Relaxed surfaces of AgMo6Se8 (R-3)

Miller indices refer to the conventional cell with roughly a = 9.8 Å, c = 11.4 Å. A slab's termination, or an adsorbate's site, needn't be the most stable one. Unless it was free, the lattice is the bulk crystal's, which may come from another functional.

A (10-11) slab (4 Ag, 24 Mo and 32 Se atoms), relaxed in r2SCAN with the first 30 atoms held:
60
Lattice="6.8088 0 0 0.5077 13.6081 0 0 0 28.1779" pbc="T T F"
Mo 2.891 5.336 11.036
Mo 3.145 12.14 11.036
Mo 5.186 3.903 11.255
Mo 5.44 10.707 11.255
Se 1.678 1.017 11.503
Se 1.932 7.821 11.503
Se 0.825 4.41 12.288
Se 1.079 11.214 12.288
Mo 2.969 3.037 12.476
Mo 3.223 9.841 12.476
Se 5.141 1.731 12.563
Se 5.395 8.536 12.563
Se 4.184 5.232 13.236
Se 4.438 12.036 13.236
Ag 6.555 0.263 14.089
Ag 6.809 7.068 14.089
Se 2.371 2.099 14.942
Se 2.625 8.903 14.942
Se 1.414 5.6 15.615
Se 1.668 12.404 15.615
Mo 3.586 4.294 15.701
Mo 3.84 11.098 15.701
Se 5.73 2.921 15.89
Se 5.984 9.725 15.89
Se 4.877 6.314 16.674
Se 5.131 13.118 16.674
Mo 1.369 3.428 16.923
Mo 1.623 10.232 16.923
Mo 3.664 1.995 17.142
Mo 3.917 8.799 17.142
Se 2.719 1.921 8.075
Se 2.959 8.693 8.123
Se 2.002 11.995 8.61
Se 1.719 5.436 8.775
Mo 3.768 4.067 8.916
Se 5.998 2.876 8.998
Mo 4.151 10.767 8.954
Ag 0.28 0.558 9.077
Se 6.27 9.411 9.103
Se 5.113 6.051 9.81
Se 5.337 12.852 9.804
Mo 1.659 3.198 10.116
Mo 1.915 9.95 10.114
Mo 3.913 1.765 10.325
Mo 4.171 8.515 10.357
Mo 2.892 12.424 17.821
Mo 2.642 5.566 17.853
Mo 4.896 4.133 18.062
Mo 5.148 10.989 18.064
Se 1.442 1.28 18.368
Se 1.726 8.087 18.373
Ag 6.275 6.773 19.101
Se 0.793 11.529 19.075
Se 0.557 4.455 19.18
Mo 2.912 10.172 19.224
Mo 2.787 3.264 19.261
Se 4.836 1.895 19.402
Se 5.061 8.944 19.568
Se 3.835 5.41 20.103
Se 4.103 12.246 20.055

A (10-11) slab (4 Ag, 24 Mo and 32 Se atoms), relaxed in r2SCAN with the first 31 atoms held:
60
Lattice="6.8088 0 0 0.5077 13.6081 0 0 0 28.1779" pbc="T T F"
Se 2.719 1.921 6.825
Se 2.959 8.693 6.873
Se 2.002 11.995 7.36
Se 1.719 5.436 7.525
Se 5.998 2.876 7.748
Mo 3.768 4.067 7.666
Mo 4.151 10.767 7.704
Ag 0.28 0.558 7.827
Se 6.27 9.411 7.853
Se 5.113 6.051 8.56
Se 5.337 12.852 8.554
Mo 1.659 3.198 8.866
Mo 1.915 9.95 8.864
Mo 3.913 1.765 9.075
Mo 4.171 8.515 9.107
Mo 2.891 5.336 9.786
Mo 3.145 12.14 9.786
Mo 5.186 3.903 10.005
Mo 5.44 10.707 10.005
Se 1.678 1.017 10.253
Se 1.932 7.821 10.253
Se 0.825 4.41 11.038
Se 1.079 11.214 11.038
Mo 2.969 3.037 11.226
Mo 3.223 9.841 11.226
Se 5.141 1.731 11.313
Se 5.395 8.536 11.313
Se 4.184 5.232 11.986
Se 4.438 12.036 11.986
Ag 6.555 0.263 12.839
Ag 6.809 7.068 12.839
Se 2.372 2.104 13.699
Se 2.667 8.914 13.751
Mo 3.574 4.29 14.437
Se 1.418 5.627 14.393
Mo 3.865 11.105 14.441
Se 1.708 12.434 14.356
Se 5.728 2.941 14.647
Se 6.018 9.754 14.718
Se 4.799 6.367 15.35
Se 5.141 13.161 15.37
Mo 1.378 3.43 15.688
Mo 1.66 10.28 15.71
Mo 3.671 2.009 15.904
Mo 3.948 8.894 15.986
Mo 2.635 5.595 16.611
Mo 2.921 12.484 16.568
Mo 4.884 4.18 16.802
Mo 5.168 11.08 16.842
Se 1.45 1.308 17.148
Se 1.77 8.153 17.209
Ag 6.219 6.874 17.648
Se 0.818 11.598 17.838
Se 0.547 4.539 17.919
Mo 2.774 3.307 18.01
Mo 2.943 10.264 18.026
Se 4.841 1.949 18.155
Se 5.101 9.048 18.398
Se 4.123 12.349 18.819
Se 3.843 5.434 18.853

A (10-11) slab with H added as an adsorbate (4 Ag, 1 H, 24 Mo and 32 Se atoms), relaxed in r2SCAN with the first 31 atoms held:
61
Lattice="6.8088 0 0 0.5077 13.6081 0 0 0 28.1779" pbc="T T F"
Se 2.719 1.921 6.825
Se 2.959 8.693 6.873
Se 2.002 11.995 7.36
Se 1.719 5.436 7.525
Se 5.998 2.876 7.748
Mo 3.768 4.067 7.666
Mo 4.151 10.767 7.704
Ag 0.28 0.558 7.827
Se 6.27 9.411 7.853
Se 5.113 6.051 8.56
Se 5.337 12.852 8.554
Mo 1.659 3.198 8.866
Mo 1.915 9.95 8.864
Mo 3.913 1.765 9.075
Mo 4.171 8.515 9.107
Mo 2.891 5.336 9.786
Mo 3.145 12.14 9.786
Mo 5.186 3.903 10.005
Mo 5.44 10.707 10.005
Se 1.678 1.017 10.253
Se 1.932 7.821 10.253
Se 0.825 4.41 11.038
Se 1.079 11.214 11.038
Mo 2.969 3.037 11.226
Mo 3.223 9.841 11.226
Se 5.141 1.731 11.313
Se 5.395 8.536 11.313
Se 4.184 5.232 11.986
Se 4.438 12.036 11.986
Ag 6.555 0.263 12.839
Ag 6.809 7.068 12.839
Se 2.375 2.081 13.683
Se 2.637 8.91 13.741
Se 1.663 12.375 14.33
Mo 3.57 4.274 14.417
Se 1.418 5.611 14.377
Mo 3.827 11.108 14.451
Se 5.725 2.926 14.63
Se 5.979 9.781 14.747
Se 4.797 6.357 15.348
Se 5.124 13.122 15.422
Mo 1.376 3.411 15.671
Mo 1.615 10.234 15.696
Mo 3.669 1.986 15.886
Mo 3.905 8.875 16.001
Mo 2.63 5.571 16.598
Mo 2.862 12.412 16.564
Mo 4.877 4.155 16.792
Mo 5.142 11.019 16.854
Se 1.431 1.28 17.104
Se 1.681 8.106 17.174
Ag 6.075 6.853 17.744
Se 0.78 11.558 17.845
Se 0.553 4.55 17.9
Mo 2.756 3.277 17.978
Mo 2.878 10.175 18.015
Se 4.846 1.942 18.14
Se 5.054 9.069 18.476
H 5.332 12.15 18.716
Se 3.828 5.413 18.845
Se 3.847 12.364 18.965

A (10-11) slab with H added as an adsorbate (4 Ag, 1 H, 24 Mo and 32 Se atoms), relaxed in r2SCAN with the first 31 atoms held:
61
Lattice="6.8088 0 0 0.5077 13.6081 0 0 0 28.1779" pbc="T T F"
Se 2.719 1.921 6.825
Se 2.959 8.693 6.873
Se 2.002 11.995 7.36
Se 1.719 5.436 7.525
Se 5.998 2.876 7.748
Mo 3.768 4.067 7.666
Mo 4.151 10.767 7.704
Ag 0.28 0.558 7.827
Se 6.27 9.411 7.853
Se 5.113 6.051 8.56
Se 5.337 12.852 8.554
Mo 1.659 3.198 8.866
Mo 1.915 9.95 8.864
Mo 3.913 1.765 9.075
Mo 4.171 8.515 9.107
Mo 2.891 5.336 9.786
Mo 3.145 12.14 9.786
Mo 5.186 3.903 10.005
Mo 5.44 10.707 10.005
Se 1.678 1.017 10.253
Se 1.932 7.821 10.253
Se 0.825 4.41 11.038
Se 1.079 11.214 11.038
Mo 2.969 3.037 11.226
Mo 3.223 9.841 11.226
Se 5.141 1.731 11.313
Se 5.395 8.536 11.313
Se 4.184 5.232 11.986
Se 4.438 12.036 11.986
Ag 6.555 0.263 12.839
Ag 6.809 7.068 12.839
Se 2.397 2.127 13.732
Se 2.767 8.978 13.785
Se 1.414 5.71 14.43
Se 1.828 12.525 14.364
Mo 3.539 4.319 14.456
Mo 3.985 11.186 14.453
Se 5.69 2.975 14.704
Se 6.152 9.791 14.723
Se 4.758 6.403 15.341
Se 5.342 13.199 15.272
Mo 1.365 3.479 15.7
Mo 1.782 10.381 15.711
Mo 3.629 1.98 15.994
Mo 4.073 8.983 15.998
Mo 2.612 5.665 16.639
Mo 3.106 12.666 16.558
Mo 4.821 4.224 16.837
Mo 5.342 11.172 16.824
H 3.636 0.488 17.22
Se 1.332 1.403 17.175
Se 1.898 8.275 17.237
Ag 6.292 7.022 17.453
Se 0.981 11.721 17.812
Se 0.493 4.678 17.92
Mo 2.683 3.388 18.038
Mo 3.103 10.383 18
Se 4.792 2.092 18.274
Se 5.265 9.151 18.397
Se 4.33 12.416 18.811
Se 3.791 5.487 18.884

A (10-11) slab with OH added as an adsorbate (4 Ag, 1 H, 24 Mo, 1 O and 32 Se atoms), relaxed in r2SCAN with the first 31 atoms held:
62
Lattice="6.8088 0 0 0.5077 13.6081 0 0 0 28.1779" pbc="T T F"
Se 2.719 1.921 6.825
Se 2.959 8.693 6.873
Se 2.002 11.995 7.36
Se 1.719 5.436 7.525
Se 5.998 2.876 7.748
Mo 3.768 4.067 7.666
Mo 4.151 10.767 7.704
Ag 0.28 0.558 7.827
Se 6.27 9.411 7.853
Se 5.113 6.051 8.56
Se 5.337 12.852 8.554
Mo 1.659 3.198 8.866
Mo 1.915 9.95 8.864
Mo 3.913 1.765 9.075
Mo 4.171 8.515 9.107
Mo 2.891 5.336 9.786
Mo 3.145 12.14 9.786
Mo 5.186 3.903 10.005
Mo 5.44 10.707 10.005
Se 1.678 1.017 10.253
Se 1.932 7.821 10.253
Se 0.825 4.41 11.038
Se 1.079 11.214 11.038
Mo 2.969 3.037 11.226
Mo 3.223 9.841 11.226
Se 5.141 1.731 11.313
Se 5.395 8.536 11.313
Se 4.184 5.232 11.986
Se 4.438 12.036 11.986
Ag 6.555 0.263 12.839
Ag 6.809 7.068 12.839
Se 2.362 2.105 13.696
Se 2.69 8.896 13.739
Se 1.425 5.604 14.364
Mo 3.87 11.1 14.415
Se 1.711 12.446 14.356
Mo 3.613 4.299 14.484
Se 5.775 2.952 14.641
Se 6.035 9.758 14.688
Se 4.885 6.368 15.35
Se 5.148 13.152 15.331
Mo 1.37 3.463 15.646
Mo 1.68 10.277 15.687
Mo 3.698 1.995 15.852
Mo 3.982 8.891 15.961
Mo 2.687 5.58 16.578
Mo 2.935 12.511 16.553
Mo 5.182 11.081 16.818
Mo 5.07 4.191 16.853
Se 1.527 1.334 17.125
Se 1.794 8.141 17.171
Ag 6.32 6.845 17.686
Se 0.838 11.613 17.811
Se 5.091 1.879 17.92
Se 0.666 4.472 17.912
Mo 2.965 10.255 17.993
Mo 2.983 3.26 18.103
Se 5.129 9.04 18.358
Se 3.983 5.59 18.709
Se 4.118 12.353 18.801
O 2.918 2.885 20.001
H 3.144 1.995 20.292

A (10-11) slab (4 Ag, 24 Mo and 32 Se atoms), relaxed in r2SCAN with the first 31 atoms held:
60
Lattice="6.8088 0 0 0.5077 13.6081 0 0 0 28.1779" pbc="T T F"
Se 2.719 1.921 6.825
Se 2.959 8.693 6.873
Se 2.002 11.995 7.36
Se 1.719 5.436 7.525
Se 5.998 2.876 7.748
Mo 3.768 4.067 7.666
Mo 4.151 10.767 7.704
Ag 0.28 0.558 7.827
Se 6.27 9.411 7.853
Se 5.113 6.051 8.56
Se 5.337 12.852 8.554
Mo 1.659 3.198 8.866
Mo 1.915 9.95 8.864
Mo 3.913 1.765 9.075
Mo 4.171 8.515 9.107
Mo 2.891 5.336 9.786
Mo 3.145 12.14 9.786
Mo 5.186 3.903 10.005
Mo 5.44 10.707 10.005
Se 1.678 1.017 10.253
Se 1.932 7.821 10.253
Se 0.825 4.41 11.038
Se 1.079 11.214 11.038
Mo 2.969 3.037 11.226
Mo 3.223 9.841 11.226
Se 5.141 1.731 11.313
Se 5.395 8.536 11.313
Se 4.184 5.232 11.986
Se 4.438 12.036 11.986
Ag 6.555 0.263 12.839
Ag 6.809 7.068 12.839
Se 2.368 2.098 13.696
Se 2.666 8.911 13.748
Mo 3.57 4.286 14.431
Se 1.417 5.625 14.386
Mo 3.859 11.104 14.437
Se 1.703 12.434 14.353
Se 5.723 2.939 14.644
Se 6.012 9.756 14.714
Se 4.796 6.364 15.351
Se 5.138 13.16 15.371
Mo 1.373 3.428 15.684
Mo 1.655 10.279 15.705
Mo 3.664 2.006 15.903
Mo 3.943 8.893 15.984
Mo 2.63 5.595 16.604
Mo 2.915 12.484 16.565
Mo 4.877 4.174 16.797
Mo 5.163 11.079 16.841
Se 1.44 1.307 17.145
Se 1.762 8.151 17.205
Ag 6.201 6.869 17.66
Se 0.813 11.6 17.834
Se 0.541 4.54 17.915
Mo 2.768 3.306 18.006
Mo 2.936 10.263 18.02
Se 4.829 1.948 18.158
Se 5.094 9.051 18.397
Se 3.83 5.438 18.847
Se 4.118 12.348 18.816

A (10-11) slab (2 Ag, 12 Mo and 16 Se atoms), relaxed in r2SCAN with the first 11 atoms held:
30
Lattice="6.8088 0 0 -0.2538 6.804 0 0 0 27.325" pbc="T T F"
Mo 2.715 5.037 11.255
Se 5.73 1.639 11.503
Se 2.371 0.66 12.288
Mo 3.664 2.854 12.476
Se 4.887 5.073 12.563
Se 1.424 3.986 13.236
Ag 6.301 6.541 14.089
Se 4.623 2.291 14.942
Se 1.16 1.205 15.615
Mo 2.384 3.423 15.701
Se 3.676 5.617 15.89
Se 4.828 2.648 8.074
Se 1.585 1.535 8.522
Mo 2.671 3.702 8.917
Se 3.792 5.912 9.019
Ag 6.318 0.289 9.177
Se 0.58 4.84 9.799
Mo 3.594 1.542 10.093
Mo 4.908 3.852 10.326
Mo 1.413 2.681 10.996
Se 0.309 4.626 16.676
Mo 3.33 1.24 16.932
Mo 4.662 3.588 17.155
Mo 1.094 2.443 17.83
Mo 2.459 4.747 18.063
Se 5.464 1.388 18.369
Se 2.136 0.376 19.09
Mo 3.378 2.604 19.241
Se 4.662 4.747 19.414
Se 1.235 3.65 20.059

A (11-20) slab (3 Ag, 18 Mo and 24 Se atoms), relaxed in r2SCAN:
45
Lattice="6.8088 0 0 -0.5077 9.4342 0 0 0 30.366" pbc="T T F"
Se 4.119 0.715 7.288
Se 0.828 0.443 8.453
Mo 2.457 8.437 8.716
Se 4.554 7.075 8.984
Mo 2.951 1.554 9.377
Mo 5.185 0.128 9.611
Se 1.162 6.81 10.143
Se 5.084 2.635 10.162
Ag 6.424 4.798 10.838
Mo 1.136 9.26 10.903
Mo 3.344 7.796 11.145
Se 1.668 2.356 11.433
Mo 3.913 1.004 11.78
Se 5.486 8.904 11.994
Se 3.908 5.367 12.177
Se 2.124 8.775 13.24
Se 0.568 5.251 13.445
Mo 2.636 3.704 13.624
Se 4.858 2.381 13.911
Mo 2.713 6.338 14.315
Mo 4.908 4.877 14.518
Se 1.418 2.117 15.142
Ag 0 0 15.183
Se 4.884 7.317 15.224
Mo 1.394 4.557 15.848
Mo 3.588 3.097 16.051
Se 1.443 7.053 16.455
Mo 3.665 5.73 16.742
Se 5.733 4.183 16.921
Se 4.177 0.659 17.126
Se 2.393 4.067 18.189
Se 0.815 0.53 18.372
Mo 2.388 8.43 18.586
Se 4.633 7.079 18.933
Mo 2.957 1.638 19.221
Mo 5.166 0.174 19.463
Ag -0.122 4.636 19.528
Se 5.139 2.624 20.223
Se 1.217 6.799 20.204
Mo 1.116 9.306 20.755
Mo 3.35 7.88 20.989
Se 1.747 2.36 21.382
Mo 3.845 0.997 21.65
Se 5.473 8.991 21.913
Se 2.183 8.719 23.078

A (21-31) slab (4 Ag, 24 Mo and 32 Se atoms), relaxed in r2SCAN with the first 29 atoms held:
60
Lattice="6.8088 0 0 -0.7615 14.9768 0 0 0 29.0653" pbc="T T F"
Se 0.317 8.393 11.522
Mo 3.156 13.812 11.681
Se 1.678 0.188 11.843
Se 1.16 4.853 12.137
Mo 4.678 7.668 12.416
Se 1.863 11.771 12.509
Mo 2.461 9.14 12.691
Mo 3.332 5.478 13.286
Se 3.93 2.846 13.468
Mo 1.115 6.95 13.561
Se 4.633 9.765 13.839
Se 4.115 14.429 14.133
Mo 2.638 0.806 14.296
Se 5.476 6.225 14.454
Ag 6.047 11.766 14.533
Se 0.571 2.33 14.611
Mo 3.41 7.749 14.77
Se 1.17 9.103 14.932
Se 0.653 13.767 15.226
Mo 4.932 1.605 15.505
Se 2.117 5.709 15.598
Mo 2.715 3.077 15.779
Mo 2.824 14.392 16.375
Mo 1.369 0.887 16.649
Se 3.423 11.761 16.556
Se 4.887 3.703 16.928
Se 4.369 8.367 17.222
Mo 2.13 9.72 17.385
Se 5.73 0.162 17.543
Se 4.198 0.238 7.42
Se 4.408 11.718 7.885
Mo 2.259 13.101 8.124
Se 0.12 14.504 8.376
Se 1.146 10.949 8.701
Mo 4.474 13.793 9.343
Mo 2.99 0.229 9.66
Ag 5.843 10.106 9.834
Mo 3.129 11.582 10.162
Se 3.571 8.889 10.327
Mo 0.933 13.017 10.414
Se 5.135 0.938 10.77
Se 4.534 5.565 10.954
Mo 2.38 6.865 11.271
Se 5.291 12.372 11.388
Ag 5.952 3.263 11.654
Ag 0.063 5.356 17.382
Se 0.047 11.242 17.693
Mo 3.669 1.655 17.793
Se 1.519 3.001 18.092
Se 0.955 7.636 18.38
Mo 4.404 10.548 18.594
Se 1.625 14.632 18.704
Mo 2.207 12 18.855
Mo 3.098 8.406 19.455
Mo 0.839 9.825 19.71
Se 4.394 12.589 20.103
Se 5.212 9.146 20.701
Mo 3.076 10.617 20.914
Se 0.95 11.928 21.123
Se 1.931 8.497 21.7

A (01-12) slab (3 Ag, 18 Mo and 24 Se atoms), relaxed in r2SCAN:
45
Lattice="6.8088 0 0 0 9.8069 0 0 0 29.2135" pbc="T T F"
Se 1.632 0.297 7.157
Se 4.972 1.446 7.469
Mo 3.715 9.15 8.166
Mo 2.849 1.677 8.883
Se 2.66 6.999 8.984
Se 5.939 8.274 9.059
Mo 1.579 9.31 9.625
Mo 5.112 0.788 9.954
Se 0.756 1.904 10.292
Se 4.126 3.118 10.536
Mo 3.82 8.376 10.771
Ag 0.038 6.794 10.947
Mo 2.88 1 11.445
Se 1.161 4.753 11.988
Se 1.653 8.665 12.162
Se 4.563 6.209 12.283
Se 5.071 0.089 12.389
Mo 3.387 4.038 13.006
Mo 2.373 6.441 13.606
Se 2.168 1.901 13.919
Se 5.5 3.144 14.172
Mo 1.137 4.226 14.44
Ag 6.301 0 14.607
Mo 4.657 5.58 14.774
Se 0.293 6.663 15.042
Se 3.626 7.906 15.295
Mo 3.42 3.366 15.608
Mo 2.406 5.769 16.208
Se 0.722 9.718 16.824
Se 1.23 3.598 16.931
Se 4.14 1.142 17.051
Se 4.633 5.053 17.226
Mo 2.913 8.807 17.768
Ag 5.756 3.013 18.266
Mo 1.973 1.431 18.443
Se 1.667 6.689 18.678
Se 5.038 7.903 18.922
Mo 0.681 9.019 19.259
Mo 4.214 0.497 19.589
Se 6.663 1.533 20.155
Se 3.134 2.808 20.229
Mo 2.944 8.13 20.33
Mo 2.078 0.657 21.048
Se 0.822 8.361 21.744
Se 4.162 9.51 22.056
